Relaxed structures: Pmc21 ScAlN2(010) [wurtzite (10-10)] on P4/nmm BiOI(001)

6 cells of ScAlN2(010) on 6 of BiOI(001), with [20-1] along [100]; the film is strained by +1.8% and −4.4% in the plane and +1.4% along its normal. The learned potential PET-MAD placed the film on the substrate, for up to three pairs of terminations. DFT then relaxed up to 6 Å on each side of the interface, with the rest of the substrate held and the rest of the film rigid, and the same atoms of each slab alone.

The interface (48 Al, 24 Bi, 24 I, 96 N, 24 O and 48 Sc atoms), relaxed in r2SCAN+rVV10:
264
Lattice="7.9895 0 0 0 11.9842 0 0 0 53.76" pbc="T T F"
I 1.996 0.003 6.814
I 5.991 0.003 6.814
I 1.996 3.998 6.814
I 5.991 3.998 6.814
I 1.996 7.993 6.814
I 5.991 7.993 6.814
Bi 3.992 1.995 8.672
Bi 7.986 1.995 8.672
Bi 3.992 5.989 8.672
Bi 7.986 5.989 8.672
Bi 3.992 9.984 8.672
Bi 7.986 9.984 8.672
O 0 0 9.889
O 3.995 0 9.889
O 1.997 1.996 9.889
O 5.992 1.996 9.889
O 0 3.994 9.889
O 3.995 3.994 9.889
O 1.997 5.991 9.889
O 5.992 5.991 9.889
O 0 7.989 9.889
O 3.995 7.989 9.889
O 1.997 9.985 9.889
O 5.992 9.985 9.889
Bi 1.997 0 11.109
Bi 5.992 0 11.109
Bi 1.997 3.995 11.109
Bi 5.992 3.995 11.109
Bi 1.997 7.99 11.109
Bi 5.992 7.99 11.109
I 0 1.997 12.952
I 3.995 1.997 12.952
I 0 5.992 12.952
I 3.995 5.992 12.952
I 0 9.987 12.952
I 3.995 9.987 12.952
I 1.997 0 16.054
I 5.992 0 16.054
I 1.997 3.995 16.054
I 5.992 3.995 16.054
I 1.997 7.99 16.054
I 5.992 7.99 16.054
Bi 0 1.997 17.897
Bi 3.995 1.997 17.897
Bi 0 5.992 17.897
Bi 3.995 5.992 17.897
Bi 0 9.987 17.897
Bi 3.995 9.987 17.897
O 1.997 2.005 19.126
O 5.996 1.998 19.113
O 0.004 3.99 19.122
O 3.979 4.007 19.13
O 1.996 5.986 19.122
O 5.988 6.003 19.118
O 4 7.976 19.138
O 7.985 7.995 19.131
O 2.001 9.981 19.122
O 5.991 9.972 19.121
O 0.009 11.98 19.127
O 3.993 11.98 19.1
Bi 5.945 0.016 20.333
Bi 1.997 4.006 20.287
Bi 5.995 7.979 20.29
Bi 2.03 11.964 20.319
Bi 6.038 3.99 20.37
Bi 1.971 7.994 20.37
I 4.022 1.939 22.187
I 7.964 5.987 22.184
I 0.047 9.96 22.233
I 3.987 10.042 22.241
I 7.964 2.017 22.25
I 3.964 5.968 22.337
Sc 2.373 11.006 25.148
Sc 5.015 1.047 25.179
Sc 7.654 3.079 25.17
Sc 2.37 5.049 25.173
Sc 5.026 7.003 25.191
Sc 7.681 9.054 25.188
N 1.26 0.749 25.251
N 3.889 2.791 25.291
N 6.536 4.803 25.264
N 1.241 6.771 25.266
N 3.91 8.749 25.28
N 6.548 10.785 25.264
Al 7.675 0.095 26.106
Al 2.324 2.083 26.113
Al 4.995 4.089 26.136
Al 7.671 6.09 26.124
Al 2.343 8.071 26.123
Al 5.004 10.071 26.123
N 6.606 1.69 26.23
N 1.263 3.684 26.224
N 6.607 7.678 26.242
N 1.284 9.674 26.238
N 3.935 11.664 26.233
N 3.928 5.677 26.265
N 2.594 1.682 27.931
N 5.268 3.675 27.945
N 7.928 5.675 27.938
N 2.596 7.677 27.947
N 5.264 9.672 27.94
N 7.926 11.674 27.929
Al 3.645 0.122 28.039
Al 6.317 2.116 28.043
Al 0.988 4.115 28.04
Al 6.312 8.113 28.046
Al 0.989 10.114 28.043
Al 3.644 6.118 28.063
N 5.183 0.841 28.979
Sc 1.034 1.014 29.035
N 7.851 2.838 28.982
Sc 3.698 3.007 29.034
N 2.522 4.832 28.986
Sc 6.364 5.008 29.037
N 5.188 6.835 28.987
Sc 1.03 7.01 29.037
N 7.849 8.836 28.982
Sc 3.697 9.008 29.037
N 2.522 10.832 28.984
Sc 6.363 11.003 29.032
Sc 5.031 1.014 31.122
Sc 7.694 3.011 31.122
Sc 2.368 5.008 31.122
Sc 5.031 7.006 31.122
Sc 7.694 9.003 31.122
Sc 2.368 11 31.122
N 1.188 0.843 31.172
N 3.851 2.841 31.172
N 6.514 4.838 31.172
N 1.188 6.836 31.172
N 3.851 8.833 31.172
N 6.514 10.83 31.172
Al 7.646 0.113 32.123
Al 2.32 2.11 32.123
Al 4.983 4.108 32.123
Al 7.646 6.105 32.123
Al 2.32 8.102 32.123
Al 4.983 10.1 32.123
N 6.596 1.677 32.239
N 1.269 3.674 32.239
N 3.933 5.671 32.239
N 6.596 7.669 32.239
N 1.269 9.666 32.239
N 3.933 11.664 32.239
N 2.602 1.678 33.91
N 5.265 3.676 33.91
N 7.928 5.673 33.91
N 2.602 7.671 33.91
N 5.265 9.668 33.91
N 7.928 11.665 33.91
Al 3.652 0.113 34.028
Al 6.315 2.11 34.028
Al 0.989 4.108 34.028
Al 3.652 6.105 34.028
Al 6.315 8.102 34.028
Al 0.989 10.1 34.028
N 5.181 0.847 34.98
Sc 1.038 1.012 35.03
N 7.844 2.844 34.98
Sc 3.702 3.01 35.03
N 2.518 4.841 34.98
Sc 6.365 5.007 35.03
N 5.181 6.839 34.98
Sc 1.038 7.004 35.03
N 7.844 8.836 34.98
Sc 3.702 9.002 35.03
N 2.518 10.834 34.98
Sc 6.365 10.999 35.03
Sc 5.031 1.014 37.122
Sc 7.694 3.011 37.122
Sc 2.368 5.008 37.122
Sc 5.031 7.006 37.122
Sc 7.694 9.003 37.122
Sc 2.368 11 37.122
N 1.188 0.843 37.172
N 3.851 2.841 37.172
N 6.514 4.838 37.172
N 1.188 6.836 37.172
N 3.851 8.833 37.172
N 6.514 10.83 37.172
Al 7.646 0.113 38.123
Al 2.32 2.11 38.123
Al 4.983 4.108 38.123
Al 7.646 6.105 38.123
Al 2.32 8.102 38.123
Al 4.983 10.1 38.123
N 6.596 1.677 38.239
N 1.269 3.674 38.239
N 3.933 5.671 38.239
N 6.596 7.669 38.239
N 1.269 9.666 38.239
N 3.933 11.664 38.239
N 2.602 1.678 39.91
N 5.265 3.676 39.91
N 7.928 5.673 39.91
N 2.602 7.671 39.91
N 5.265 9.668 39.91
N 7.928 11.665 39.91
Al 3.652 0.113 40.028
Al 6.315 2.11 40.028
Al 0.989 4.108 40.028
Al 3.652 6.105 40.028
Al 6.315 8.102 40.028
Al 0.989 10.1 40.028
N 5.181 0.847 40.98
Sc 1.038 1.012 41.03
N 7.844 2.844 40.98
Sc 3.702 3.01 41.03
N 2.518 4.841 40.98
Sc 6.365 5.007 41.03
N 5.181 6.839 40.98
Sc 1.038 7.004 41.03
N 7.844 8.836 40.98
Sc 3.702 9.002 41.03
N 2.518 10.834 40.98
Sc 6.365 10.999 41.03
Sc 5.03 1.012 43.114
Sc 7.693 3.009 43.114
Sc 2.366 5.007 43.114
Sc 5.03 7.004 43.114
Sc 7.693 9.002 43.114
Sc 2.366 10.999 43.114
N 1.185 0.842 43.163
N 3.848 2.839 43.163
N 6.511 4.837 43.163
N 1.185 6.834 43.163
N 3.848 8.831 43.163
N 6.511 10.829 43.163
Al 7.641 0.118 44.094
Al 2.314 2.115 44.094
Al 4.978 4.113 44.094
Al 7.641 6.11 44.094
Al 2.314 8.107 44.094
Al 4.978 10.105 44.094
N 6.592 1.678 44.213
N 1.266 3.676 44.213
N 3.929 5.673 44.213
N 6.592 7.67 44.213
N 1.266 9.668 44.213
N 3.929 11.665 44.213
N 2.604 1.672 45.894
N 5.268 3.669 45.894
N 7.931 5.667 45.894
N 2.604 7.664 45.894
N 5.268 9.662 45.894
N 7.931 11.659 45.894
Al 3.672 0.073 46.043
Al 6.336 2.071 46.043
Al 1.009 4.068 46.043
Al 3.672 6.066 46.043
Al 6.336 8.063 46.043
Al 1.009 10.06 46.043
N 5.218 0.781 46.92
Sc 1.022 1.033 46.939
N 7.881 2.778 46.92
Sc 3.686 3.03 46.939
N 2.554 4.776 46.92
Sc 6.349 5.027 46.939
N 5.218 6.773 46.92
Sc 1.022 7.025 46.939
N 7.881 8.77 46.92
Sc 3.686 9.022 46.939
N 2.554 10.768 46.92
Sc 6.349 11.02 46.939

The strained slab of Pmc21 ScAlN2(010) [wurtzite (10-10)] alone (48 Al, 96 N and 48 Sc atoms), relaxed in r2SCAN+rVV10:
192
Lattice="7.9895 0 0 0 11.9842 0 0 0 35.84" pbc="T T F"
Sc 5.025 1.041 7.048
Sc 7.687 3.04 7.048
Sc 2.36 5.038 7.048
Sc 5.024 7.034 7.048
Sc 7.688 9.03 7.049
Sc 2.362 11.028 7.048
N 1.236 0.778 7.084
N 3.899 2.776 7.084
N 6.561 4.774 7.084
N 1.234 6.773 7.085
N 3.898 8.769 7.084
N 6.562 10.765 7.084
Al 2.345 2.078 7.95
Al 7.672 0.081 7.95
Al 5.007 4.076 7.95
Al 7.671 6.073 7.952
Al 2.346 8.071 7.952
Al 5.009 10.068 7.951
N 6.605 1.679 8.096
N 1.278 3.677 8.095
N 3.94 5.674 8.096
N 6.604 7.671 8.097
N 1.278 9.669 8.097
N 3.942 11.666 8.096
N 2.603 1.68 9.776
N 5.266 3.678 9.776
N 7.93 5.675 9.777
N 2.603 7.672 9.777
N 5.266 9.67 9.777
N 7.929 11.667 9.776
Al 3.652 0.123 9.901
Al 6.315 2.12 9.9
Al 0.989 4.117 9.9
Al 3.652 6.114 9.901
Al 6.315 8.112 9.902
Al 0.989 10.11 9.901
N 5.19 0.841 10.83
N 7.853 2.838 10.83
N 2.527 4.835 10.83
N 5.19 6.832 10.83
N 7.853 8.83 10.83
N 2.527 10.827 10.83
Sc 1.038 1.014 10.877
Sc 3.701 3.011 10.877
Sc 6.364 5.008 10.878
Sc 1.038 7.006 10.878
Sc 3.701 9.003 10.878
Sc 6.364 11.001 10.878
N 1.194 0.845 13.017
Sc 5.037 1.015 12.967
N 3.857 2.842 13.017
Sc 7.7 3.012 12.967
N 6.52 4.839 13.017
Sc 2.374 5.01 12.967
N 1.194 6.837 13.017
Sc 5.037 7.007 12.967
N 3.857 8.834 13.017
Sc 7.7 9.004 12.967
N 6.52 10.832 13.017
Sc 2.374 11.002 12.967
Al 7.652 0.114 13.968
Al 2.326 2.112 13.968
Al 4.989 4.109 13.968
Al 7.652 6.106 13.968
Al 2.326 8.104 13.968
Al 4.989 10.101 13.968
N 6.602 1.678 14.084
N 1.275 3.675 14.084
N 3.938 5.673 14.084
N 6.602 7.67 14.084
N 1.275 9.667 14.084
N 3.938 11.665 14.084
N 2.608 1.68 15.755
N 5.271 3.677 15.755
N 7.934 5.674 15.755
N 2.608 7.672 15.755
N 5.271 9.669 15.755
N 7.934 11.667 15.755
Al 3.658 0.114 15.873
Al 6.321 2.112 15.873
Al 0.995 4.109 15.873
Al 3.658 6.106 15.873
Al 6.321 8.104 15.873
Al 0.995 10.101 15.873
N 5.187 0.848 16.825
N 7.85 2.845 16.825
N 2.524 4.843 16.825
N 5.187 6.84 16.825
N 7.85 8.837 16.825
N 2.524 10.835 16.825
Sc 1.044 1.014 16.875
Sc 3.708 3.011 16.875
Sc 6.371 5.008 16.875
Sc 1.044 7.006 16.875
Sc 3.708 9.003 16.875
Sc 6.371 11 16.875
N 1.194 0.845 19.017
Sc 5.037 1.015 18.967
N 3.857 2.842 19.017
Sc 7.7 3.012 18.967
N 6.52 4.839 19.017
Sc 2.374 5.01 18.967
N 1.194 6.837 19.017
Sc 5.037 7.007 18.967
N 3.857 8.834 19.017
Sc 7.7 9.004 18.967
N 6.52 10.832 19.017
Sc 2.374 11.002 18.967
Al 7.652 0.114 19.968
Al 2.326 2.112 19.968
Al 4.989 4.109 19.968
Al 7.652 6.106 19.968
Al 2.326 8.104 19.968
Al 4.989 10.101 19.968
N 6.602 1.678 20.084
N 1.275 3.675 20.084
N 3.938 5.673 20.084
N 6.602 7.67 20.084
N 1.275 9.667 20.084
N 3.938 11.665 20.084
N 2.608 1.68 21.756
N 5.271 3.677 21.756
N 7.934 5.674 21.756
N 2.608 7.672 21.756
N 5.271 9.669 21.756
N 7.934 11.667 21.756
Al 3.658 0.114 21.873
Al 6.321 2.112 21.873
Al 0.995 4.109 21.873
Al 3.658 6.106 21.873
Al 6.321 8.104 21.873
Al 0.995 10.101 21.873
N 5.187 0.848 22.825
N 7.85 2.845 22.825
N 2.524 4.843 22.825
N 5.187 6.84 22.825
N 7.85 8.837 22.825
N 2.524 10.835 22.825
Sc 1.044 1.014 22.875
Sc 3.708 3.011 22.875
Sc 6.371 5.008 22.875
Sc 1.044 7.006 22.875
Sc 3.708 9.003 22.875
Sc 6.371 11 22.875
N 1.19 0.843 25.008
Sc 5.036 1.013 24.959
N 3.854 2.841 25.008
Sc 7.699 3.011 24.959
N 6.517 4.838 25.008
Sc 2.372 5.008 24.959
N 1.19 6.835 25.008
Sc 5.036 7.006 24.959
N 3.854 8.833 25.008
Sc 7.699 9.003 24.959
N 6.517 10.83 25.008
Sc 2.372 11 24.959
Al 7.647 0.119 25.939
Al 2.32 2.117 25.939
Al 4.984 4.114 25.939
Al 7.647 6.111 25.939
Al 2.32 8.109 25.939
Al 4.984 10.106 25.939
N 6.598 1.679 26.058
N 1.272 3.677 26.058
N 3.935 5.674 26.058
N 6.598 7.672 26.058
N 1.272 9.669 26.058
N 3.935 11.666 26.058
N 2.61 1.673 27.739
N 5.274 3.671 27.739
N 7.937 5.668 27.739
N 2.61 7.666 27.739
N 5.274 9.663 27.739
N 7.937 11.66 27.739
Al 3.679 0.075 27.888
Al 6.342 2.072 27.888
Al 1.015 4.07 27.888
Al 3.679 6.067 27.888
Al 6.342 8.064 27.888
Al 1.015 10.062 27.888
N 5.224 0.782 28.765
Sc 1.028 1.034 28.784
N 7.887 2.779 28.765
Sc 3.692 3.031 28.784
N 2.561 4.777 28.765
Sc 6.355 5.029 28.784
N 5.224 6.774 28.765
Sc 1.028 7.026 28.784
N 7.887 8.771 28.765
Sc 3.692 9.023 28.784
N 2.561 10.769 28.765
Sc 6.355 11.021 28.784
